Relaxed crystal structures

HfGe24Si11O72 (P222), relaxed in r2SCAN:
{"group": "P222", "cell": {"a": 9.431, "b": 11.257, "c": 15.468}, "sites": [["Hf", "1a", 0, 0, 0], ["Si", "1b", 0.5, 0, 0], ["Si", "2q", 0, 0, 0.3347], ["Si", "2r", 0.5, 0, 0.3333], ["Si", "1g", 0, 0.5, 0.5], ["Si", "1h", 0.5, 0.5, 0.5], ["Si", "2s", 0, 0.5, 0.1667], ["Si", "2t", 0.5, 0.5, 0.1762], ["Ge", "4u", 0.2648, 0.1778, 0.046], ["Ge", "4u", 0.2489, 0.1654, 0.3741], ["Ge", "4u", 0.2504, 0.1646, 0.7062], ["Ge", "4u", 0.253, 0.3381, 0.2114], ["Ge", "4u", 0.2501, 0.3346, 0.5403], ["Ge", "4u", 0.2507, 0.3354, 0.8727], ["O", "4u", 0.1142, 0.1001, 0.0743], ["O", "4u", 0.0966, 0.0839, 0.397], ["O", "4u", 0.1017, 0.0784, 0.7281], ["O", "4u", 0.4076, 0.0839, 0.064], ["O", "4u", 0.3984, 0.0795, 0.3957], ["O", "4u", 0.4034, 0.084, 0.7289], ["O", "4u", 0.4001, 0.422, 0.2406], ["O", "4u", 0.4009, 0.4183, 0.5624], ["O", "4u", 0.4035, 0.4186, 0.8878], ["O", "4u", 0.0975, 0.4173, 0.2292], ["O", "4u", 0.0991, 0.4183, 0.5624], ["O", "4u", 0.1003, 0.4195, 0.8958], ["O", "4u", 0.2544, 0.2069, 0.9345], ["O", "4u", 0.2489, 0.2022, 0.2642], ["O", "4u", 0.2502, 0.2013, 0.5964], ["O", "4u", 0.2752, 0.3118, 0.1006], ["O", "4u", 0.2509, 0.2986, 0.4303], ["O", "4u", 0.2441, 0.2964, 0.7635]]}

PbGe24Si11O72 (P222), relaxed in r2SCAN:
{"group": "P222", "cell": {"a": 9.41, "b": 11.259, "c": 15.477}, "sites": [["Pb", "1a", 0, 0, 0], ["Si", "1b", 0.5, 0, 0], ["Si", "2q", 0, 0, 0.3345], ["Si", "2r", 0.5, 0, 0.3332], ["Si", "1g", 0, 0.5, 0.5], ["Si", "1h", 0.5, 0.5, 0.5], ["Si", "2s", 0, 0.5, 0.1659], ["Si", "2t", 0.5, 0.5, 0.1758], ["Ge", "4u", 0.263, 0.1783, 0.0461], ["Ge", "4u", 0.2486, 0.1656, 0.374], ["Ge", "4u", 0.2507, 0.1647, 0.7065], ["Ge", "4u", 0.253, 0.3381, 0.2112], ["Ge", "4u", 0.2502, 0.3344, 0.5404], ["Ge", "4u", 0.2506, 0.3349, 0.8731], ["O", "4u", 0.1089, 0.1092, 0.0823], ["O", "4u", 0.0951, 0.0852, 0.3968], ["O", "4u", 0.103, 0.0772, 0.7283], ["O", "4u", 0.4052, 0.083, 0.0634], ["O", "4u", 0.3971, 0.0783, 0.3956], ["O", "4u", 0.4048, 0.0852, 0.7291], ["O", "4u", 0.399, 0.4234, 0.2405], ["O", "4u", 0.401, 0.4183, 0.5625], ["O", "4u", 0.4046, 0.4172, 0.8881], ["O", "4u", 0.0963, 0.4163, 0.2284], ["O", "4u", 0.099, 0.4182, 0.5624], ["O", "4u", 0.1014, 0.4204, 0.8966], ["O", "4u", 0.2523, 0.2059, 0.9346], ["O", "4u", 0.2496, 0.2025, 0.2642], ["O", "4u", 0.2503, 0.2014, 0.5967], ["O", "4u", 0.2784, 0.3121, 0.1006], ["O", "4u", 0.2515, 0.2985, 0.4305], ["O", "4u", 0.2432, 0.2963, 0.7639]]}

PbGe24Si11O72 (P2), relaxed in r2SCAN:
{"group": "P2", "cell": {"a": 10.791, "b": 11.223, "c": 15.484, "beta": 119.12}, "sites": [["Pb", "1a", 0, -0.0056, 0], ["Si", "2e", 0.0047, -0.0072, 0.3308], ["Si", "2e", 0.5119, 0.0068, 0.1698], ["Si", "1d", 0.5, 0.0033, 0.5], ["Si", "2e", 0.0006, 0.5044, 0.1623], ["Si", "1b", 0, 0.5062, 0.5], ["Si", "2e", 0.5022, 0.4984, 0.3372], ["Si", "1c", 0.5, 0.4798, 0], ["Ge", "2e", 0.2638, 0.1723, 0.1353], ["Ge", "2e", 0.2473, 0.1652, 0.4548], ["Ge", "2e", 0.2402, 0.1665, 0.7888], ["Ge", "2e", 0.2716, 0.8253, 0.0454], ["Ge", "2e", 0.2549, 0.8339, 0.3751], ["Ge", "2e", 0.2483, 0.8305, 0.7112], ["Ge", "2e", 0.2522, 0.3405, 0.2931], ["Ge", "2e", 0.2466, 0.3343, 0.622], ["Ge", "2e", 0.241, 0.3292, 0.9579], ["Ge", "2e", 0.2623, 0.656, 0.881], ["Ge", "2e", 0.2552, 0.6651, 0.2093], ["Ge", "2e", 0.2492, 0.668, 0.5408], ["O", "2e", 0.123, 0.0882, 0.127], ["O", "2e", 0.1024, 0.0742, 0.4273], ["O", "2e", 0.0962, 0.0756, 0.7632], ["O", "2e", 0.1148, 0.8891, 0.9559], ["O", "2e", 0.1035, 0.9153, 0.2992], ["O", "2e", 0.0891, 0.905, 0.6402], ["O", "2e", 0.4212, 0.094, 0.2018], ["O", "2e", 0.4016, 0.0858, 0.5288], ["O", "2e", 0.3937, 0.0871, 0.8643], ["O", "2e", 0.4117, 0.9231, 0.0763], ["O", "2e", 0.4031, 0.9212, 0.4038], ["O", "2e", 0.3868, 0.9272, 0.7335], ["O", "2e", 0.4023, 0.4234, 0.3698], ["O", "2e", 0.4035, 0.4118, 0.6927], ["O", "2e", 0.4031, 0.3986, 0.0314], ["O", "2e", 0.3988, 0.558, 0.902], ["O", "2e", 0.4044, 0.5784, 0.2396], ["O", "2e", 0.3962, 0.5802, 0.5678], ["O", "2e", 0.0986, 0.4228, 0.2588], ["O", "2e", 0.102, 0.4252, 0.5956], ["O", "2e", 0.0994, 0.4232, 0.9341], ["O", "2e", 0.0982, 0.5882, 0.8102], ["O", "2e", 0.1013, 0.5852, 0.1343], ["O", "2e", 0.0948, 0.5882, 0.4674], ["O", "2e", 0.231, 0.1977, 0.0137], ["O", "2e", 0.2462, 0.2054, 0.3453], ["O", "2e", 0.2389, 0.2035, 0.6787], ["O", "2e", 0.2604, 0.7974, 0.1531], ["O", "2e", 0.254, 0.8004, 0.4851], ["O", "2e", 0.2685, 0.7888, 0.8261], ["O", "2e", 0.268, 0.3096, 0.188], ["O", "2e", 0.2385, 0.2967, 0.5099], ["O", "2e", 0.2292, 0.2973, 0.8438], ["O", "2e", 0.2944, 0.69, 1.0007], ["O", "2e", 0.2575, 0.7004, 0.32], ["O", "2e", 0.2547, 0.701, 0.6528]]}

Ge2SiO6 (Ibam), relaxed in HSE06:
{"group": "Ibam", "cell": {"a": 5.284, "b": 11.276, "c": 9.368}, "sites": [["Ge", "8j", 0.1253, 0.1664, 0], ["Si", "4a", 0, 0, 0.25], ["O", "8j", 0.1937, 0.7939, 0], ["O", "16k", 0.1828, 0.0815, 0.1511]]}

TlGe23Si11O68(AsO4) (P1), relaxed in r2SCAN:
{"group": "P1", "cell": {"a": 10.738, "b": 11.242, "c": 15.421, "alpha": 90.3, "beta": 119.08, "gamma": 90.82}, "sites": [["Tl", "1a", -0.0172, 0.9824, -0.0326], ["As", "1a", 0.2657, 0.1619, 0.1319], ["Si", "1a", 0.0036, 0.995, 0.3288], ["Si", "1a", 0.9961, 0.9963, 0.6683], ["Si", "1a", 0.5096, 0.005, 0.1674], ["Si", "1a", 0.4901, -0.001, 0.8329], ["Si", "1a", 0.501, -0.0016, 0.5021], ["Si", "1a", -0.0001, 0.5005, 0.1625], ["Si", "1a", 0.998, 0.4995, 0.8439], ["Si", "1a", -0.0004, 0.5019, 0.4997], ["Si", "1a", 0.5028, 0.4958, 0.3335], ["Si", "1a", 0.4984, 0.5068, 0.6615], ["Si", "1a", 0.4995, 0.4859, -0.0023], ["Ge", "1a", 0.741, 0.1726, 0.8662], ["Ge", "1a", 0.2563, 0.1624, 0.4585], ["Ge", "1a", 0.756, 0.1651, 0.5468], ["Ge", "1a", 0.2533, 0.1656, 0.7924], ["Ge", "1a", 0.7649, 0.1655, 0.2109], ["Ge", "1a", 0.2632, 0.8215, 0.0419], ["Ge", "1a", 0.7264, 0.8311, 0.958], ["Ge", "1a", 0.2452, 0.8328, 0.3715], ["Ge", "1a", 0.7425, 0.8335, 0.6261], ["Ge", "1a", 0.2369, 0.8309, 0.7078], ["Ge", "1a", 0.7441, 0.8321, 0.287], ["Ge", "1a", 0.247, 0.3335, 0.2906], ["Ge", "1a", 0.7352, 0.3398, 0.7055], ["Ge", "1a", 0.2441, 0.3358, 0.6205], ["Ge", "1a", 0.7467, 0.331, 0.3741], ["Ge", "1a", 0.2393, 0.3323, 0.9577], ["Ge", "1a", 0.7484, 0.3296, 0.0386], ["Ge", "1a", 0.266, 0.6567, 0.883], ["Ge", "1a", 0.7485, 0.6566, 0.1222], ["Ge", "1a", 0.2597, 0.663, 0.2104], ["Ge", "1a", 0.7546, 0.668, 0.7981], ["Ge", "1a", 0.2515, 0.6687, 0.5411], ["Ge", "1a", 0.756, 0.6662, 0.4612], ["O", "1a", 0.1433, 0.0641, 0.1183], ["O", "1a", 0.9011, 0.1293, 0.8768], ["O", "1a", 0.1151, 0.0646, 0.4308], ["O", "1a", 0.9131, 0.0901, 0.579], ["O", "1a", 0.1149, 0.0653, 0.7676], ["O", "1a", 0.9196, 0.0894, 0.2407], ["O", "1a", 0.1013, 0.8561, 0.9433], ["O", "1a", 0.8638, 0.9239, 0.0359], ["O", "1a", 0.0886, 0.9054, 0.2936], ["O", "1a", 0.8831, 0.9324, 0.6957], ["O", "1a", 0.073, 0.8972, 0.634], ["O", "1a", 0.8936, 0.9225, 0.3543], ["O", "1a", 0.4338, 0.1092, 0.2031], ["O", "1a", 0.6072, 0.063, 0.8101], ["O", "1a", 0.4155, 0.092, 0.5342], ["O", "1a", 0.6129, 0.0685, 0.477], ["O", "1a", 0.4138, 0.0975, 0.8693], ["O", "1a", 0.6183, 0.0727, 0.1388], ["O", "1a", 0.3869, 0.9388, 0.07], ["O", "1a", 0.5609, 0.8974, 0.9164], ["O", "1a", 0.39, 0.9277, 0.4007], ["O", "1a", 0.5837, 0.9065, 0.593], ["O", "1a", 0.3689, 0.937, 0.7296], ["O", "1a", 0.5934, 0.9157, 0.2593], ["O", "1a", 0.3946, 0.4236, 0.3617], ["O", "1a", 0.591, 0.4258, 0.6265], ["O", "1a", 0.3915, 0.4284, 0.6864], ["O", "1a", 0.5883, 0.4042, 0.3002], ["O", "1a", 0.3947, 0.4133, 0.029], ["O", "1a", 0.5862, 0.396, 0.9643], ["O", "1a", 0.4066, 0.5663, 0.9005], ["O", "1a", 0.6097, 0.5574, 0.0986], ["O", "1a", 0.4117, 0.5817, 0.2402], ["O", "1a", 0.6022, 0.5806, 0.763], ["O", "1a", 0.4078, 0.5955, 0.5696], ["O", "1a", 0.6119, 0.5706, 0.4325], ["O", "1a", 0.0901, 0.4089, 0.2533], ["O", "1a", 0.8931, 0.4215, 0.7455], ["O", "1a", 0.0899, 0.4133, 0.5917], ["O", "1a", 0.8891, 0.4274, 0.4006], ["O", "1a", 0.0903, 0.4115, 0.9372], ["O", "1a", 0.89, 0.4269, 0.0628], ["O", "1a", 0.1069, 0.5753, 0.8197], ["O", "1a", 0.912, 0.5893, 0.196], ["O", "1a", 0.1097, 0.5741, 0.1376], ["O", "1a", 0.9048, 0.5859, 0.8741], ["O", "1a", 0.1056, 0.5749, 0.4707], ["O", "1a", 0.9133, 0.5916, 0.5341], ["O", "1a", 0.2497, 0.1973, 0.0192], ["O", "1a", 0.7579, 0.1984, 0.984], ["O", "1a", 0.2524, 0.1999, 0.3466], ["O", "1a", 0.7448, 0.2068, 0.6518], ["O", "1a", 0.2511, 0.206, 0.6825], ["O", "1a", 0.7596, 0.1998, 0.3199], ["O", "1a", 0.2611, 0.7943, 0.1532], ["O", "1a", 0.749, 0.8014, 0.853], ["O", "1a", 0.2411, 0.8006, 0.4808], ["O", "1a", 0.7452, 0.7969, 0.5166], ["O", "1a", 0.253, 0.7879, 0.8212], ["O", "1a", 0.7347, 0.789, 0.1751], ["O", "1a", 0.2602, 0.2954, 0.1822], ["O", "1a", 0.6977, 0.3059, 0.8012], ["O", "1a", 0.2402, 0.2949, 0.5094], ["O", "1a", 0.7489, 0.2949, 0.4847], ["O", "1a", 0.2298, 0.294, 0.8454], ["O", "1a", 0.7594, 0.2979, 0.1531], ["O", "1a", 0.3143, 0.6916, 0.0064], ["O", "1a", 0.7271, 0.6905, 1.0057], ["O", "1a", 0.2591, 0.6992, 0.3206], ["O", "1a", 0.7596, 0.7027, 0.6891], ["O", "1a", 0.2519, 0.7021, 0.6518], ["O", "1a", 0.75, 0.7032, 0.3493]]}

CeGe24Si11O72 (P2), relaxed in r2SCAN:
{"group": "P2", "cell": {"a": 10.781, "b": 11.208, "c": 15.494, "beta": 118.6}, "sites": [["Ce", "1a", 0, 1.0096, 0], ["Si", "2e", 0.0088, 0.9896, 0.3292], ["Si", "2e", 0.521, 0.01, 0.1708], ["Si", "1d", 0.5, 0.005, 0.5], ["Si", "2e", 0.0015, 0.5074, 0.1609], ["Si", "1b", 0, 0.5075, 0.5], ["Si", "2e", 0.504, 0.4957, 0.3388], ["Si", "1c", 0.5, 0.473, 0], ["Ge", "2e", 0.2757, 0.1758, 0.1435], ["Ge", "2e", 0.2459, 0.164, 0.4545], ["Ge", "2e", 0.2297, 0.166, 0.7882], ["Ge", "2e", 0.28, 0.8269, 0.0483], ["Ge", "2e", 0.2591, 0.8321, 0.3755], ["Ge", "2e", 0.2497, 0.8295, 0.7126], ["Ge", "2e", 0.2513, 0.3439, 0.2948], ["Ge", "2e", 0.2427, 0.3327, 0.6217], ["Ge", "2e", 0.236, 0.3291, 0.9594], ["Ge", "2e", 0.2668, 0.6545, 0.8842], ["Ge", "2e", 0.262, 0.6637, 0.2107], ["Ge", "2e", 0.2496, 0.6678, 0.5407], ["O", "2e", 0.1466, 0.0808, 0.1381], ["O", "2e", 0.1061, 0.0672, 0.4273], ["O", "2e", 0.084, 0.0774, 0.7626], ["O", "2e", 0.124, 0.8932, 0.9656], ["O", "2e", 0.1065, 0.9098, 0.2979], ["O", "2e", 0.0904, 0.9038, 0.6452], ["O", "2e", 0.4401, 0.1085, 0.2027], ["O", "2e", 0.4019, 0.0885, 0.5288], ["O", "2e", 0.378, 0.0818, 0.863], ["O", "2e", 0.4162, 0.9289, 0.0783], ["O", "2e", 0.4043, 0.9232, 0.4041], ["O", "2e", 0.3852, 0.9284, 0.7327], ["O", "2e", 0.4017, 0.4247, 0.3723], ["O", "2e", 0.4023, 0.4063, 0.6899], ["O", "2e", 0.4023, 0.3913, 0.0314], ["O", "2e", 0.3976, 0.5507, 0.9028], ["O", "2e", 0.4085, 0.5739, 0.2404], ["O", "2e", 0.3948, 0.5781, 0.5674], ["O", "2e", 0.0966, 0.4257, 0.2574], ["O", "2e", 0.1012, 0.4273, 0.5957], ["O", "2e", 0.0973, 0.4267, 0.9357], ["O", "2e", 0.0998, 0.5922, 0.8144], ["O", "2e", 0.1059, 0.5875, 0.1354], ["O", "2e", 0.095, 0.5896, 0.4673], ["O", "2e", 0.2183, 0.2, 0.0161], ["O", "2e", 0.2436, 0.208, 0.3454], ["O", "2e", 0.2308, 0.2038, 0.6792], ["O", "2e", 0.2731, 0.7961, 0.1573], ["O", "2e", 0.2572, 0.7998, 0.4853], ["O", "2e", 0.2766, 0.7857, 0.8285], ["O", "2e", 0.2724, 0.3147, 0.1913], ["O", "2e", 0.23, 0.2937, 0.5087], ["O", "2e", 0.2208, 0.2962, 0.8447], ["O", "2e", 0.3055, 0.6913, 0.0043], ["O", "2e", 0.2659, 0.6983, 0.3222], ["O", "2e", 0.2542, 0.7012, 0.6522]]}

BiGe24Si11O71F (P1), relaxed in r2SCAN:
{"group": "P1", "cell": {"a": 10.746, "b": 11.31, "c": 15.476, "alpha": 89.29, "beta": 119.62, "gamma": 91.59}, "sites": [["Bi", "1a", 0.0189, 0.9987, -0.0149], ["Ge", "1a", 0.2665, 0.1735, 0.1403], ["Si", "1a", -0.0036, 0.9999, 0.3269], ["Si", "1a", 0.9956, 0.9968, 0.6688], ["Si", "1a", 0.4971, 0.0003, 0.1661], ["Si", "1a", 0.4898, -0.001, 0.8297], ["Si", "1a", 0.4978, -0.002, 0.5016], ["Si", "1a", 0.001, 0.4956, 0.1667], ["Si", "1a", 1.0021, 0.499, 0.8422], ["Si", "1a", 0.0006, 0.5007, 0.5004], ["Si", "1a", 0.5034, 0.5025, 0.3389], ["Si", "1a", 0.4993, 0.507, 0.6624], ["Si", "1a", 0.5022, 0.4847, -0.0114], ["Ge", "1a", 0.7411, 0.1743, 0.8694], ["Ge", "1a", 0.2568, 0.1615, 0.461], ["Ge", "1a", 0.7549, 0.1678, 0.5496], ["Ge", "1a", 0.2552, 0.163, 0.795], ["Ge", "1a", 0.7534, 0.1678, 0.2115], ["Ge", "1a", 0.2843, 0.8023, 0.0397], ["Ge", "1a", 0.7338, 0.836, 0.9504], ["Ge", "1a", 0.2374, 0.8391, 0.367], ["Ge", "1a", 0.7421, 0.8313, 0.6229], ["Ge", "1a", 0.2353, 0.8338, 0.7029], ["Ge", "1a", 0.74, 0.8279, 0.2822], ["Ge", "1a", 0.2518, 0.3383, 0.2956], ["Ge", "1a", 0.7352, 0.3412, 0.7062], ["Ge", "1a", 0.2446, 0.3338, 0.6218], ["Ge", "1a", 0.7418, 0.3346, 0.375], ["Ge", "1a", 0.243, 0.3292, 0.9582], ["Ge", "1a", 0.7459, 0.327, 0.0386], ["Ge", "1a", 0.2743, 0.6522, 0.8758], ["Ge", "1a", 0.7561, 0.6583, 0.1197], ["Ge", "1a", 0.2563, 0.662, 0.2091], ["Ge", "1a", 0.7592, 0.6657, 0.7962], ["Ge", "1a", 0.2516, 0.6694, 0.5397], ["Ge", "1a", 0.7625, 0.6677, 0.4631], ["O", "1a", 0.1124, 0.0974, 0.1173], ["O", "1a", 0.9021, 0.1291, 0.8847], ["O", "1a", 0.1112, 0.0655, 0.4298], ["O", "1a", 0.9122, 0.0939, 0.5818], ["O", "1a", 0.1161, 0.0615, 0.7701], ["O", "1a", 0.9107, 0.0967, 0.2408], ["F", "1a", 0.1196, 0.8163, 0.9311], ["O", "1a", 0.8619, 0.9424, 0.0189], ["O", "1a", 0.0799, 0.9125, 0.2906], ["O", "1a", 0.8827, 0.9298, 0.6953], ["O", "1a", 0.0711, 0.9013, 0.6325], ["O", "1a", 0.8835, 0.9255, 0.3492], ["O", "1a", 0.42, 0.0885, 0.2057], ["O", "1a", 0.6047, 0.0681, 0.8074], ["O", "1a", 0.413, 0.0856, 0.5366], ["O", "1a", 0.611, 0.0716, 0.4794], ["O", "1a", 0.4144, 0.0905, 0.8699], ["O", "1a", 0.609, 0.0715, 0.1416], ["O", "1a", 0.3762, 0.9364, 0.0619], ["O", "1a", 0.565, 0.8938, 0.9106], ["O", "1a", 0.3845, 0.9328, 0.3978], ["O", "1a", 0.5814, 0.9005, 0.5886], ["O", "1a", 0.3681, 0.9398, 0.7253], ["O", "1a", 0.5795, 0.8981, 0.2488], ["O", "1a", 0.3918, 0.4373, 0.3676], ["O", "1a", 0.5888, 0.4258, 0.6268], ["O", "1a", 0.3906, 0.4293, 0.6864], ["O", "1a", 0.5845, 0.4107, 0.3044], ["O", "1a", 0.3954, 0.4186, 0.0211], ["O", "1a", 0.5853, 0.3923, 0.957], ["O", "1a", 0.4123, 0.5643, 0.8887], ["O", "1a", 0.6161, 0.5572, 0.0874], ["O", "1a", 0.4173, 0.5933, 0.2462], ["O", "1a", 0.6076, 0.5776, 0.7647], ["O", "1a", 0.4107, 0.5998, 0.5723], ["O", "1a", 0.6174, 0.5744, 0.4379], ["O", "1a", 0.089, 0.4053, 0.2588], ["O", "1a", 0.8922, 0.4249, 0.7431], ["O", "1a", 0.0895, 0.4097, 0.5915], ["O", "1a", 0.8862, 0.4293, 0.4009], ["O", "1a", 0.0936, 0.41, 0.9345], ["O", "1a", 0.8889, 0.4246, 0.0665], ["O", "1a", 0.1116, 0.575, 0.8176], ["O", "1a", 0.9167, 0.5888, 0.1976], ["O", "1a", 0.1132, 0.5656, 0.1409], ["O", "1a", 0.9126, 0.5868, 0.8729], ["O", "1a", 0.1085, 0.5719, 0.4714], ["O", "1a", 0.9196, 0.5918, 0.5359], ["O", "1a", 0.2558, 0.2006, 0.0238], ["O", "1a", 0.7555, 0.1968, 0.9859], ["O", "1a", 0.2615, 0.204, 0.3535], ["O", "1a", 0.7447, 0.2088, 0.6542], ["O", "1a", 0.2531, 0.2042, 0.6851], ["O", "1a", 0.749, 0.2047, 0.3194], ["O", "1a", 0.2431, 0.7834, 0.1342], ["O", "1a", 0.7568, 0.8001, 0.8483], ["O", "1a", 0.236, 0.7999, 0.4759], ["O", "1a", 0.7523, 0.7984, 0.5163], ["O", "1a", 0.2569, 0.7872, 0.8176], ["O", "1a", 0.7363, 0.7856, 0.1729], ["O", "1a", 0.2789, 0.3094, 0.1954], ["O", "1a", 0.703, 0.3076, 0.8041], ["O", "1a", 0.2426, 0.2916, 0.5128], ["O", "1a", 0.7479, 0.2972, 0.4867], ["O", "1a", 0.232, 0.2903, 0.8456], ["O", "1a", 0.7441, 0.298, 0.1493], ["O", "1a", 0.3424, 0.6821, 0.0044], ["O", "1a", 0.7524, 0.7007, 1.0098], ["O", "1a", 0.2482, 0.7101, 0.3123], ["O", "1a", 0.7595, 0.6995, 0.6853], ["O", "1a", 0.2482, 0.7061, 0.6478], ["O", "1a", 0.7557, 0.7014, 0.3503]]}

PbGe24Si11O72 (P1), relaxed in r2SCAN:
{"group": "P1", "cell": {"a": 10.722, "b": 11.227, "c": 15.46, "alpha": 90.09, "beta": 118.73, "gamma": 90.77}, "sites": [["Pb", "1a", 0.0001, 0.999, -0.0064], ["Ge", "1a", 0.2729, 0.1697, 0.137], ["Si", "1a", 0.0048, 0.9981, 0.3287], ["Si", "1a", 0.9952, 0.9972, 0.6663], ["Si", "1a", 0.5116, 0.0022, 0.171], ["Si", "1a", 0.4874, -0.0019, 0.8314], ["Si", "1a", 0.5003, -0.0017, 0.5018], ["Si", "1a", 0.0008, 0.4987, 0.1653], ["Si", "1a", 0.9981, 0.499, 0.8397], ["Si", "1a", 0.0001, 0.5006, 0.501], ["Si", "1a", 0.5028, 0.4994, 0.3347], ["Si", "1a", 0.498, 0.5058, 0.6613], ["Si", "1a", 0.4985, 0.4862, -0.0031], ["Ge", "1a", 0.7382, 0.1712, 0.8657], ["Ge", "1a", 0.2573, 0.1641, 0.4583], ["Ge", "1a", 0.7555, 0.1648, 0.5458], ["Ge", "1a", 0.2511, 0.1653, 0.7915], ["Ge", "1a", 0.7645, 0.1648, 0.2123], ["Ge", "1a", 0.2635, 0.8242, 0.0432], ["Ge", "1a", 0.7249, 0.8275, 0.9538], ["Ge", "1a", 0.2451, 0.8338, 0.3719], ["Ge", "1a", 0.7419, 0.8338, 0.6234], ["Ge", "1a", 0.2362, 0.8307, 0.7065], ["Ge", "1a", 0.7467, 0.8315, 0.287], ["Ge", "1a", 0.25, 0.3379, 0.2919], ["Ge", "1a", 0.7369, 0.3392, 0.7038], ["Ge", "1a", 0.2446, 0.3349, 0.6209], ["Ge", "1a", 0.7459, 0.3325, 0.3744], ["Ge", "1a", 0.2382, 0.3284, 0.9567], ["Ge", "1a", 0.7494, 0.3296, 0.0395], ["Ge", "1a", 0.2624, 0.6568, 0.8799], ["Ge", "1a", 0.747, 0.6562, 0.122], ["Ge", "1a", 0.2583, 0.6633, 0.211], ["Ge", "1a", 0.754, 0.6669, 0.7947], ["Ge", "1a", 0.2513, 0.6681, 0.5412], ["Ge", "1a", 0.7586, 0.667, 0.4609], ["O", "1a", 0.1405, 0.0717, 0.1282], ["O", "1a", 0.8968, 0.1143, 0.8789], ["O", "1a", 0.1159, 0.0662, 0.4304], ["O", "1a", 0.9131, 0.0909, 0.5769], ["O", "1a", 0.1111, 0.0663, 0.7653], ["O", "1a", 0.9229, 0.0941, 0.2415], ["O", "1a", 0.1012, 0.8761, 0.9517], ["O", "1a", 0.8618, 0.9212, 0.0343], ["O", "1a", 0.0897, 0.9076, 0.2939], ["O", "1a", 0.8816, 0.9324, 0.6929], ["O", "1a", 0.0742, 0.8987, 0.633], ["O", "1a", 0.8925, 0.9258, 0.3521], ["O", "1a", 0.4377, 0.1038, 0.2056], ["O", "1a", 0.6019, 0.0661, 0.8077], ["O", "1a", 0.415, 0.0916, 0.5342], ["O", "1a", 0.6133, 0.0681, 0.4774], ["O", "1a", 0.4091, 0.0935, 0.8683], ["O", "1a", 0.6251, 0.0658, 0.1434], ["O", "1a", 0.3948, 0.9332, 0.0723], ["O", "1a", 0.5632, 0.8977, 0.9158], ["O", "1a", 0.3903, 0.9279, 0.4012], ["O", "1a", 0.5827, 0.9053, 0.5919], ["O", "1a", 0.3708, 0.9345, 0.7291], ["O", "1a", 0.5931, 0.9091, 0.261], ["O", "1a", 0.3948, 0.4303, 0.3647], ["O", "1a", 0.5905, 0.4235, 0.6267], ["O", "1a", 0.3915, 0.4276, 0.687], ["O", "1a", 0.5891, 0.4076, 0.3018], ["O", "1a", 0.3934, 0.411, 0.026], ["O", "1a", 0.5899, 0.3996, 0.9646], ["O", "1a", 0.4071, 0.5695, 0.9013], ["O", "1a", 0.6051, 0.5599, 0.0968], ["O", "1a", 0.4129, 0.5858, 0.2411], ["O", "1a", 0.6027, 0.5792, 0.7619], ["O", "1a", 0.4084, 0.5953, 0.5702], ["O", "1a", 0.6121, 0.575, 0.4321], ["O", "1a", 0.0911, 0.4112, 0.2581], ["O", "1a", 0.8928, 0.4222, 0.7416], ["O", "1a", 0.0899, 0.4117, 0.5927], ["O", "1a", 0.8904, 0.427, 0.4023], ["O", "1a", 0.0895, 0.412, 0.9326], ["O", "1a", 0.8945, 0.4232, 0.0664], ["O", "1a", 0.1051, 0.5755, 0.8136], ["O", "1a", 0.908, 0.5867, 0.1954], ["O", "1a", 0.109, 0.5745, 0.1396], ["O", "1a", 0.9053, 0.5863, 0.8702], ["O", "1a", 0.1068, 0.5736, 0.4723], ["O", "1a", 0.9135, 0.5903, 0.5353], ["O", "1a", 0.24, 0.1961, 0.0156], ["O", "1a", 0.7603, 0.1985, 0.9842], ["O", "1a", 0.2573, 0.2034, 0.3488], ["O", "1a", 0.7471, 0.2051, 0.6521], ["O", "1a", 0.2536, 0.2042, 0.6829], ["O", "1a", 0.7596, 0.2014, 0.3206], ["O", "1a", 0.2538, 0.7949, 0.1511], ["O", "1a", 0.749, 0.7998, 0.8507], ["O", "1a", 0.2398, 0.8003, 0.4806], ["O", "1a", 0.7477, 0.7987, 0.5152], ["O", "1a", 0.2513, 0.7897, 0.82], ["O", "1a", 0.7371, 0.7893, 0.1751], ["O", "1a", 0.2642, 0.3065, 0.186], ["O", "1a", 0.7076, 0.3049, 0.8033], ["O", "1a", 0.2417, 0.2957, 0.5105], ["O", "1a", 0.7465, 0.2958, 0.4844], ["O", "1a", 0.2306, 0.2948, 0.8438], ["O", "1a", 0.7522, 0.2963, 0.1507], ["O", "1a", 0.2954, 0.6918, -0.0002], ["O", "1a", 0.7303, 0.69, 1.0065], ["O", "1a", 0.2576, 0.7003, 0.3206], ["O", "1a", 0.7585, 0.7023, 0.6861], ["O", "1a", 0.2514, 0.7013, 0.6516], ["O", "1a", 0.7602, 0.7021, 0.3514]]}
